Relaxed structures: P4/mmm TiAlN2(001) [rock salt (100)] on Fm-3m Cu(100)

10 cells of TiAlN2(001) on 13 of Cu(100), with [3-10] along [015]; the film is strained by −1.6% and −1.6% in the plane and +1.5% along its normal. The learned potential PET-MAD placed the film on the substrate, for up to three pairs of terminations. DFT then relaxed up to 6 Å on each side of the interface, with the rest of the substrate held and the rest of the film rigid, and the same atoms of each slab alone.

The interface (30 Al, 91 Cu, 60 N and 30 Ti atoms), relaxed in r2SCAN+rVV10:
211
Lattice="-7.5718 -5.0479 0 5.0479 -7.5718 0 0 0 38.4" pbc="T T F"
Cu -2.524 -10.097 7.4
Cu 0 -10.097 7.4
Cu -5.048 -7.573 7.4
Cu -2.524 -7.573 7.4
Cu 0 -7.573 7.4
Cu 2.524 -7.573 7.4
Cu -5.048 -5.049 7.4
Cu -2.524 -5.049 7.4
Cu 0 -5.049 7.4
Cu 2.524 -5.049 7.4
Cu -2.524 -2.525 7.4
Cu 0 -2.525 7.4
Cu 0 -0.001 7.4
Cu -1.263 -11.359 9.118
Cu -3.787 -8.835 9.118
Cu -1.263 -8.835 9.118
Cu 1.261 -8.835 9.118
Cu -6.31 -6.311 9.118
Cu -3.787 -6.311 9.118
Cu -1.263 -6.311 9.118
Cu 1.261 -6.311 9.118
Cu 3.785 -6.311 9.118
Cu -3.787 -3.787 9.118
Cu -1.263 -3.787 9.118
Cu 1.261 -3.787 9.118
Cu -1.263 -1.263 9.118
Cu -2.523 -10.095 10.896
Cu 0.001 -10.095 10.896
Cu -5.047 -7.571 10.896
Cu -2.523 -7.571 10.896
Cu 0.001 -7.571 10.896
Cu 2.525 -7.571 10.896
Cu -7.571 -5.047 10.896
Cu -5.047 -5.047 10.896
Cu -2.523 -5.047 10.896
Cu 0.001 -5.047 10.896
Cu 2.525 -5.047 10.896
Cu -2.523 -2.523 10.896
Cu 0.001 -2.523 10.896
Cu -1.262 -11.358 12.649
Cu -3.786 -8.834 12.649
Cu -1.262 -8.834 12.649
Cu 1.262 -8.834 12.649
Cu -6.31 -6.31 12.649
Cu -3.786 -6.31 12.649
Cu -1.262 -6.31 12.649
Cu 1.262 -6.31 12.649
Cu 3.786 -6.31 12.649
Cu -3.786 -3.786 12.649
Cu -1.262 -3.786 12.649
Cu 1.262 -3.786 12.649
Cu -1.262 -1.262 12.649
Cu -2.521 -12.61 14.409
Cu -2.524 -10.096 14.438
Cu -0.01 -10.094 14.409
Cu -5.055 -7.564 14.419
Cu -2.526 -7.582 14.409
Cu 0.007 -7.566 14.42
Cu 2.517 -7.579 14.42
Cu -5.041 -5.055 14.42
Cu -0.003 -5.05 14.423
Cu 2.534 -5.05 14.409
Cu -2.527 -5.045 14.423
Cu -2.521 -2.521 14.424
Cu 0.002 -2.526 14.424
Cu -1.238 -11.364 16.177
Cu 1.242 -8.857 16.177
Cu -3.811 -8.826 16.176
Cu -1.254 -8.81 16.177
Cu -6.333 -6.29 16.176
Cu -3.763 -6.33 16.175
Cu -1.276 -6.324 16.168
Cu 1.282 -6.288 16.174
Cu 3.78 -6.335 16.176
Cu -3.8 -3.771 16.17
Cu -1.262 -3.786 16.172
Cu 1.276 -3.799 16.169
Cu -1.248 -1.248 16.17
Cu -2.526 -10.096 17.777
Cu -5.084 -7.563 17.879
Cu 2.516 -7.608 17.877
Cu 0.009 -7.535 17.875
Cu -5.011 -5.056 17.873
Cu -2.513 -5.069 17.898
Cu 0.02 -5.037 17.897
Cu -2.545 -2.536 17.898
Cu -0.012 -2.504 17.897
Cu -2.491 -12.56 18.07
Cu -0.062 -10.065 18.073
Cu -2.552 -7.631 18.061
Cu 2.581 -5.078 18.059
Ti -1.254 -3.801 20.102
Ti -2.517 -10.113 20.283
Ti 1.543 -9.588 20.331
Ti -4.796 -8.36 20.328
Ti -0.764 -7.831 20.326
Ti 3.302 -7.345 20.329
Ti -3.039 -6.052 20.328
Ti 0.996 -5.588 20.324
Ti -5.283 -4.293 20.327
Ti 0.532 -1.552 20.326
N -2.256 -12.14 20.476
N -0.488 -9.852 20.474
N -2.776 -8.084 20.479
N 1.269 -7.588 20.546
N -5.04 -6.326 20.546
N 3.027 -5.324 20.48
N -1.015 -5.806 20.581
N -3.259 -4.041 20.58
N 0.751 -3.563 20.581
N -1.493 -1.797 20.58
Al -2.265 -12.133 22.497
Al -0.496 -9.861 22.497
Al -2.767 -8.091 22.497
Al 1.269 -7.587 22.517
Al -5.04 -6.326 22.517
Al -1.007 -5.798 22.51
Al 3.034 -5.315 22.497
Al -3.249 -4.049 22.511
Al 0.741 -3.556 22.511
Al -1.5 -1.807 22.511
N -2.516 -10.113 22.555
N 1.514 -9.604 22.581
N -4.781 -8.351 22.57
N -0.755 -7.848 22.57
N 3.295 -7.329 22.57
N -3.025 -6.082 22.581
N 1.025 -5.572 22.581
N -5.299 -4.301 22.569
N -1.254 -3.802 22.618
N 0.516 -1.523 22.581
N -2.263 -12.131 24.716
Ti -2.516 -10.112 24.668
N -0.497 -9.859 24.716
Ti 1.52 -9.608 24.668
Ti -4.783 -8.351 24.667
N -2.769 -8.093 24.716
Ti -0.755 -7.845 24.667
N 1.27 -7.588 24.715
Ti 3.295 -7.331 24.667
N -5.04 -6.326 24.715
Ti -3.02 -6.075 24.668
N -1.001 -5.824 24.72
Ti 1.019 -5.569 24.668
N 3.037 -5.317 24.716
Ti -5.297 -4.301 24.667
N -3.276 -4.056 24.719
Ti -1.254 -3.802 24.68
N 0.767 -3.549 24.719
N -1.508 -1.781 24.719
Ti 0.512 -1.529 24.668
Al -2.264 -12.131 26.817
N -2.516 -10.112 26.817
Al -0.497 -9.86 26.817
N 1.522 -9.607 26.817
N -4.788 -8.345 26.817
Al -2.768 -8.093 26.817
N -0.749 -7.841 26.817
Al 1.27 -7.588 26.817
N 3.289 -7.336 26.817
Al -5.04 -6.326 26.817
N -3.021 -6.074 26.817
Al -1.002 -5.821 26.817
N 1.017 -5.569 26.817
Al 3.037 -5.316 26.817
N -5.293 -4.307 26.817
Al -3.273 -4.055 26.817
N -1.254 -3.802 26.817
Al 0.765 -3.55 26.817
Al -1.507 -1.783 26.817
N 0.513 -1.531 26.817
N -2.263 -12.132 28.922
Ti -2.515 -10.113 28.925
N -0.496 -9.86 28.922
Ti 1.523 -9.608 28.925
Ti -4.787 -8.346 28.925
N -2.768 -8.094 28.922
Ti -0.749 -7.842 28.925
N 1.27 -7.589 28.922
Ti 3.29 -7.337 28.925
N -5.04 -6.327 28.922
Ti -3.02 -6.075 28.925
N -1.001 -5.822 28.922
Ti 1.018 -5.57 28.925
N 3.037 -5.317 28.922
Ti -5.292 -4.308 28.925
N -3.273 -4.055 28.922
Ti -1.253 -3.803 28.925
N 0.765 -3.551 28.922
N -1.506 -1.784 28.922
Ti 0.513 -1.532 28.925
Al -2.264 -12.129 31.025
Al -0.497 -9.857 31.025
Al -2.768 -8.09 31.025
Al 1.27 -7.585 31.025
Al -5.04 -6.323 31.025
Al -1.002 -5.819 31.025
Al 3.037 -5.314 31.025
Al -3.273 -4.052 31.025
Al 0.765 -3.547 31.025
Al -1.506 -1.78 31.025
N -2.52 -10.111 31.111
N 1.519 -9.606 31.111
N -4.791 -8.345 31.111
N -0.753 -7.84 31.111
N 3.285 -7.335 31.111
N -3.024 -6.073 31.111
N 1.014 -5.568 31.111
N -5.296 -4.306 31.111
N -1.258 -3.801 31.111
N 0.509 -1.53 31.111

The strained slab of P4/mmm TiAlN2(001) [rock salt (100)] alone (30 Al, 60 N and 30 Ti atoms), relaxed in r2SCAN+rVV10:
120
Lattice="-7.5718 -5.0479 0 5.0479 -7.5718 0 0 0 24" pbc="T T F"
N -2.264 -12.132 6.657
Ti -2.516 -10.113 6.724
N -0.497 -9.86 6.657
Ti 1.522 -9.608 6.724
Ti -4.788 -8.346 6.724
N -2.769 -8.094 6.657
Ti -0.75 -7.841 6.724
N 1.27 -7.589 6.657
Ti 3.289 -7.336 6.724
N -5.04 -6.327 6.657
Ti -3.021 -6.074 6.724
N -1.002 -5.822 6.657
Ti 1.017 -5.57 6.724
N 3.036 -5.317 6.657
Ti -5.293 -4.308 6.724
N -3.274 -4.055 6.657
Ti -1.254 -3.803 6.724
N 0.765 -3.55 6.657
N -1.507 -1.784 6.657
Ti 0.513 -1.531 6.724
Al -2.264 -12.132 8.784
N -2.516 -10.113 8.766
Al -0.497 -9.86 8.784
N 1.522 -9.608 8.766
N -4.788 -8.346 8.766
Al -2.769 -8.094 8.784
N -0.75 -7.841 8.766
Al 1.27 -7.589 8.784
N 3.289 -7.336 8.766
Al -5.04 -6.327 8.784
N -3.021 -6.074 8.766
Al -1.002 -5.822 8.784
N 1.017 -5.57 8.766
Al 3.036 -5.317 8.784
N -5.293 -4.307 8.766
Al -3.274 -4.055 8.784
N -1.254 -3.803 8.766
Al 0.765 -3.55 8.784
Al -1.507 -1.784 8.784
N 0.513 -1.532 8.766
N -2.264 -12.132 10.882
Ti -2.516 -10.113 10.883
N -0.497 -9.86 10.882
Ti 1.522 -9.608 10.883
Ti -4.788 -8.346 10.883
N -2.768 -8.094 10.882
Ti -0.749 -7.841 10.883
N 1.27 -7.589 10.882
Ti 3.289 -7.336 10.883
N -5.04 -6.327 10.882
Ti -3.021 -6.074 10.883
N -1.002 -5.822 10.882
Ti 1.017 -5.57 10.883
N 3.037 -5.317 10.882
Ti -5.292 -4.308 10.883
N -3.273 -4.055 10.882
Ti -1.254 -3.803 10.883
N 0.765 -3.55 10.882
N -1.507 -1.784 10.882
Ti 0.512 -1.531 10.883
Al -2.264 -12.132 13.001
N -2.516 -10.113 13.001
Al -0.497 -9.86 13.001
N 1.522 -9.608 13.001
N -4.787 -8.346 13.001
Al -2.768 -8.094 13.001
N -0.749 -7.841 13.001
Al 1.27 -7.589 13.001
N 3.289 -7.336 13.001
Al -5.04 -6.327 13.001
N -3.021 -6.074 13.001
Al -1.002 -5.822 13.001
N 1.018 -5.57 13.001
Al 3.037 -5.317 13.001
N -5.292 -4.308 13.001
Al -3.273 -4.055 13.001
N -1.254 -3.803 13.001
Al 0.765 -3.551 13.001
Al -1.506 -1.784 13.001
N 0.513 -1.531 13.001
N -2.263 -12.133 15.106
Ti -2.515 -10.114 15.109
N -0.496 -9.861 15.106
Ti 1.523 -9.609 15.109
Ti -4.787 -8.347 15.109
N -2.768 -8.094 15.106
Ti -0.749 -7.842 15.109
N 1.27 -7.59 15.106
Ti 3.29 -7.338 15.109
N -5.039 -6.327 15.106
Ti -3.02 -6.075 15.109
N -1.001 -5.823 15.106
Ti 1.018 -5.571 15.109
N 3.037 -5.318 15.106
Ti -5.292 -4.309 15.109
N -3.273 -4.056 15.106
Ti -1.253 -3.804 15.109
N 0.766 -3.551 15.106
N -1.506 -1.784 15.106
Ti 0.514 -1.532 15.109
Al -2.263 -12.129 17.209
Al -0.496 -9.858 17.209
Al -2.768 -8.091 17.209
Al 1.27 -7.586 17.209
Al -5.04 -6.324 17.209
Al -1.001 -5.819 17.209
Al 3.037 -5.315 17.209
Al -3.273 -4.053 17.209
Al 0.765 -3.548 17.209
Al -1.506 -1.781 17.209
N -2.519 -10.112 17.295
N 1.519 -9.607 17.295
N -4.791 -8.345 17.295
N -0.753 -7.84 17.295
N 3.286 -7.336 17.295
N -3.024 -6.074 17.295
N 1.014 -5.569 17.295
N -5.296 -4.307 17.295
N -1.258 -3.802 17.295
N 0.509 -1.53 17.295

The interface (30 Al, 91 Cu, 60 N and 30 Ti atoms), relaxed in r2SCAN+rVV10:
211
Lattice="-7.5718 -5.0479 0 5.0479 -7.5718 0 0 0 38.4" pbc="T T F"
Cu -2.524 -10.097 7.44
Cu 0 -10.097 7.44
Cu -5.048 -7.573 7.44
Cu -2.524 -7.573 7.44
Cu 0 -7.573 7.44
Cu 2.524 -7.573 7.44
Cu -5.048 -5.049 7.44
Cu -2.524 -5.049 7.44
Cu 0 -5.049 7.44
Cu 2.524 -5.049 7.44
Cu -2.524 -2.525 7.44
Cu 0 -2.525 7.44
Cu 0 -0.001 7.44
Cu -1.263 -11.359 9.158
Cu -3.787 -8.835 9.158
Cu -1.263 -8.835 9.158
Cu 1.261 -8.835 9.158
Cu -6.31 -6.311 9.158
Cu -3.787 -6.311 9.158
Cu -1.263 -6.311 9.158
Cu 1.261 -6.311 9.158
Cu 3.785 -6.311 9.158
Cu -3.787 -3.787 9.158
Cu -1.263 -3.787 9.158
Cu 1.261 -3.787 9.158
Cu -1.263 -1.263 9.158
Cu -2.523 -10.095 10.936
Cu 0.001 -10.095 10.936
Cu -5.047 -7.571 10.936
Cu -2.523 -7.571 10.936
Cu 0.001 -7.571 10.936
Cu 2.525 -7.571 10.936
Cu -7.571 -5.047 10.936
Cu -5.047 -5.047 10.936
Cu -2.523 -5.047 10.936
Cu 0.001 -5.047 10.936
Cu 2.525 -5.047 10.936
Cu -2.523 -2.523 10.936
Cu 0.001 -2.523 10.936
Cu -1.262 -11.358 12.69
Cu -3.786 -8.834 12.69
Cu -1.262 -8.834 12.69
Cu 1.262 -8.834 12.69
Cu -6.31 -6.31 12.69
Cu -3.786 -6.31 12.69
Cu -1.262 -6.31 12.69
Cu 1.262 -6.31 12.69
Cu 3.786 -6.31 12.69
Cu -3.786 -3.786 12.69
Cu -1.262 -3.786 12.69
Cu 1.262 -3.786 12.69
Cu -1.262 -1.262 12.69
Cu 0.007 -7.574 14.444
Cu 5.037 -7.569 14.449
Cu 2.519 -5.055 14.446
Cu -2.523 -2.514 14.447
Cu -2.512 -10.092 14.458
Cu -0.01 -10.1 14.462
Cu -5.048 -7.568 14.461
Cu -2.53 -7.572 14.46
Cu 2.526 -7.573 14.472
Cu -2.521 -5.053 14.458
Cu -5.045 -5.044 14.459
Cu -0.004 -5.037 14.462
Cu 0.003 -2.535 14.459
Cu -1.275 -11.382 16.216
Cu -3.798 -8.857 16.202
Cu -1.251 -8.806 16.215
Cu 1.252 -8.846 16.209
Cu -6.328 -6.297 16.197
Cu -3.787 -6.304 16.207
Cu -1.243 -6.327 16.202
Cu 1.243 -6.307 16.206
Cu 3.791 -6.284 16.21
Cu -3.765 -3.771 16.201
Cu -1.292 -3.772 16.218
Cu 1.286 -3.795 16.215
Cu -1.244 -1.274 16.213
Cu 2.523 -7.567 17.815
Cu -2.517 -10.079 17.928
Cu -0.005 -10.109 17.891
Cu -5.038 -7.572 17.923
Cu -2.521 -7.565 17.918
Cu -5.053 -5.051 17.939
Cu -2.527 -5.044 17.946
Cu -0.014 -5.047 17.889
Cu 0.017 -2.535 17.925
Cu 0.031 -7.576 18.121
Cu 5.018 -7.572 18.055
Cu 2.513 -5.074 18.09
Cu -2.529 -2.488 18.085
Al -3.889 -6.251 20.115
Al -6.15 -4.45 20.217
Al 1.883 -3.457 20.214
Al -3.402 -10.274 20.297
Al 0.673 -9.778 20.281
Al -1.627 -8.034 20.253
Al 2.417 -7.496 20.273
Al 0.136 -5.751 20.291
Al -2.107 -3.98 20.263
Al -0.359 -1.676 20.276
N -1.367 -10.03 20.539
N 0.396 -7.759 20.506
N 4.441 -7.247 20.521
N 2.161 -5.478 20.513
N -0.106 -3.717 20.54
N -2.373 -1.952 20.514
N -3.643 -8.252 20.557
N -5.906 -6.491 20.562
N -1.881 -5.992 20.552
N -4.143 -4.228 20.558
Ti -1.368 -10.029 22.58
Ti -3.643 -8.248 22.565
Ti 0.395 -7.753 22.581
Ti 4.443 -7.255 22.579
Ti -5.901 -6.493 22.56
Ti -1.885 -5.988 22.569
Ti 2.168 -5.478 22.579
Ti -4.148 -4.233 22.565
Ti -0.103 -3.715 22.58
Ti -2.381 -1.954 22.581
N -3.389 -10.278 22.681
N 0.653 -9.775 22.685
N -1.62 -8.01 22.701
N 2.417 -7.502 22.678
N 0.145 -5.738 22.68
N -6.164 -4.473 22.717
N -2.124 -3.969 22.698
N 1.911 -3.464 22.717
N -0.358 -1.696 22.689
N -3.893 -6.241 22.751
Al -3.388 -10.276 24.741
Al 0.651 -9.777 24.742
Al -1.624 -8.007 24.743
Al 2.418 -7.502 24.74
Al 0.143 -5.736 24.741
Al -6.161 -4.476 24.745
Al -2.126 -3.971 24.743
Al 1.913 -3.461 24.745
Al -0.356 -1.697 24.742
N -1.369 -10.026 24.79
N -3.639 -8.267 24.797
N 0.401 -7.757 24.783
N 4.433 -7.247 24.786
N -5.918 -6.492 24.8
Al -3.894 -6.241 24.752
N -1.867 -5.989 24.795
N 2.163 -5.487 24.785
N -4.142 -4.215 24.798
N -0.108 -3.718 24.791
N -2.377 -1.947 24.784
N -3.388 -10.279 26.902
Ti -1.368 -10.027 26.902
N 0.651 -9.774 26.902
Ti -3.64 -8.26 26.902
N -1.621 -8.008 26.902
Ti 0.398 -7.755 26.902
N 2.417 -7.503 26.902
Ti 4.437 -7.25 26.902
Ti -5.911 -6.493 26.902
N -3.892 -6.241 26.902
Ti -1.873 -5.988 26.902
N 0.146 -5.736 26.902
Ti 2.165 -5.484 26.902
N -6.164 -4.474 26.902
Ti -4.145 -4.222 26.902
N -2.126 -3.969 26.902
Ti -0.106 -3.717 26.902
N 1.913 -3.464 26.902
Ti -2.378 -1.95 26.902
N -0.359 -1.698 26.902
Al -3.387 -10.278 29.001
N -1.369 -10.025 29.002
Al 0.651 -9.773 29.001
N -3.641 -8.259 29.002
Al -1.62 -8.006 29.001
N 0.398 -7.754 29.002
Al 2.418 -7.501 29.001
N 4.436 -7.249 29.002
N -5.912 -6.492 29.002
Al -3.892 -6.239 29.001
N -1.874 -5.987 29.002
Al 0.146 -5.734 29.001
N 2.164 -5.482 29.002
Al -6.163 -4.473 29.001
N -4.146 -4.221 29.002
Al -2.125 -3.968 29.001
N -0.107 -3.716 29.002
Al 1.913 -3.463 29.001
N -2.379 -1.949 29.002
Al -0.358 -1.696 29.001
Ti -1.369 -10.027 31.03
Ti -3.641 -8.26 31.03
Ti 0.398 -7.755 31.03
Ti 4.436 -7.25 31.03
Ti -5.912 -6.493 31.03
Ti -1.874 -5.988 31.03
Ti 2.164 -5.484 31.03
Ti -4.145 -4.222 31.03
Ti -0.107 -3.717 31.03
Ti -2.379 -1.95 31.03
N -3.388 -10.279 31.091
N 0.65 -9.774 31.091
N -1.621 -8.007 31.091
N 2.417 -7.502 31.091
N -3.893 -6.24 31.091
N 0.146 -5.736 31.091
N -6.164 -4.473 31.091
N -2.126 -3.969 31.091
N 1.912 -3.464 31.091
N -0.359 -1.697 31.091

The strained slab of P4/mmm TiAlN2(001) [rock salt (100)] alone (30 Al, 60 N and 30 Ti atoms), relaxed in r2SCAN+rVV10:
120
Lattice="-7.5718 -5.0479 0 5.0479 -7.5718 0 0 0 24" pbc="T T F"
N -1.368 -10.027 6.672
N -3.64 -8.26 6.672
N 0.399 -7.755 6.672
N 4.437 -7.251 6.672
N -5.911 -6.494 6.672
N -1.873 -5.989 6.672
N 2.165 -5.484 6.672
N -4.144 -4.222 6.672
N -0.106 -3.717 6.672
N -2.378 -1.95 6.672
Al -3.387 -10.279 6.776
Al 0.651 -9.774 6.776
Al -1.621 -8.008 6.776
Al 2.418 -7.503 6.776
Al -3.892 -6.241 6.776
Al 0.146 -5.736 6.776
Al -6.164 -4.474 6.776
Al -2.125 -3.97 6.776
Al 1.913 -3.465 6.776
Al -0.359 -1.698 6.776
N -3.387 -10.279 8.855
Ti -1.368 -10.027 8.861
N 0.651 -9.774 8.855
Ti -3.64 -8.26 8.861
N -1.621 -8.008 8.855
Ti 0.398 -7.755 8.862
N 2.418 -7.503 8.855
Ti 4.437 -7.251 8.862
Ti -5.911 -6.493 8.862
N -3.892 -6.241 8.855
Ti -1.873 -5.989 8.861
N 0.146 -5.736 8.855
Ti 2.165 -5.484 8.861
N -6.164 -4.474 8.855
Ti -4.144 -4.222 8.861
N -2.125 -3.97 8.855
Ti -0.106 -3.717 8.861
N 1.913 -3.465 8.855
Ti -2.378 -1.95 8.861
N -0.359 -1.698 8.855
Al -3.387 -10.28 10.981
N -1.368 -10.027 10.983
Al 0.651 -9.775 10.981
N -3.639 -8.26 10.983
Al -1.62 -8.008 10.981
N 0.399 -7.755 10.983
Al 2.418 -7.503 10.981
N 4.437 -7.251 10.983
N -5.911 -6.494 10.983
Al -3.892 -6.241 10.981
N -1.873 -5.989 10.983
Al 0.146 -5.736 10.981
N 2.166 -5.484 10.983
Al -6.163 -4.474 10.981
N -4.144 -4.222 10.983
Al -2.125 -3.97 10.981
N -0.106 -3.717 10.983
Al 1.913 -3.465 10.981
N -2.378 -1.95 10.983
Al -0.358 -1.698 10.981
N -3.387 -10.28 13.103
Ti -1.368 -10.027 13.103
N 0.651 -9.775 13.103
Ti -3.639 -8.261 13.103
N -1.62 -8.008 13.103
Ti 0.399 -7.756 13.103
N 2.418 -7.503 13.103
Ti 4.437 -7.251 13.103
Ti -5.911 -6.494 13.103
N -3.892 -6.241 13.103
Ti -1.873 -5.989 13.103
N 0.147 -5.737 13.103
Ti 2.166 -5.484 13.103
N -6.163 -4.475 13.103
Ti -4.144 -4.222 13.103
N -2.125 -3.97 13.103
Ti -0.106 -3.717 13.103
N 1.913 -3.465 13.103
Ti -2.377 -1.951 13.103
N -0.358 -1.698 13.103
Al -3.387 -10.278 15.203
N -1.369 -10.026 15.203
Al 0.652 -9.773 15.203
N -3.64 -8.259 15.203
Al -1.62 -8.007 15.203
N 0.398 -7.755 15.203
Al 2.419 -7.502 15.203
N 4.436 -7.25 15.203
N -5.912 -6.493 15.203
Al -3.891 -6.24 15.203
N -1.874 -5.988 15.203
Al 0.147 -5.735 15.203
N 2.165 -5.483 15.203
Al -6.163 -4.473 15.203
N -4.145 -4.221 15.203
Al -2.125 -3.968 15.203
N -0.107 -3.716 15.203
Al 1.914 -3.464 15.203
N -2.378 -1.95 15.203
Al -0.358 -1.697 15.203
Ti -1.369 -10.027 17.232
Ti -3.64 -8.261 17.232
Ti 0.398 -7.756 17.232
Ti 4.436 -7.251 17.232
Ti -5.912 -6.494 17.232
Ti -1.873 -5.989 17.232
Ti 2.165 -5.484 17.232
Ti -4.145 -4.222 17.232
Ti -0.107 -3.717 17.232
Ti -2.378 -1.951 17.232
N -3.387 -10.279 17.292
N 0.651 -9.774 17.292
N -1.621 -8.008 17.292
N 2.418 -7.503 17.292
N -3.892 -6.241 17.292
N 0.146 -5.736 17.292
N -6.164 -4.474 17.292
N -2.125 -3.969 17.292
N 1.913 -3.465 17.292
N -0.359 -1.698 17.292
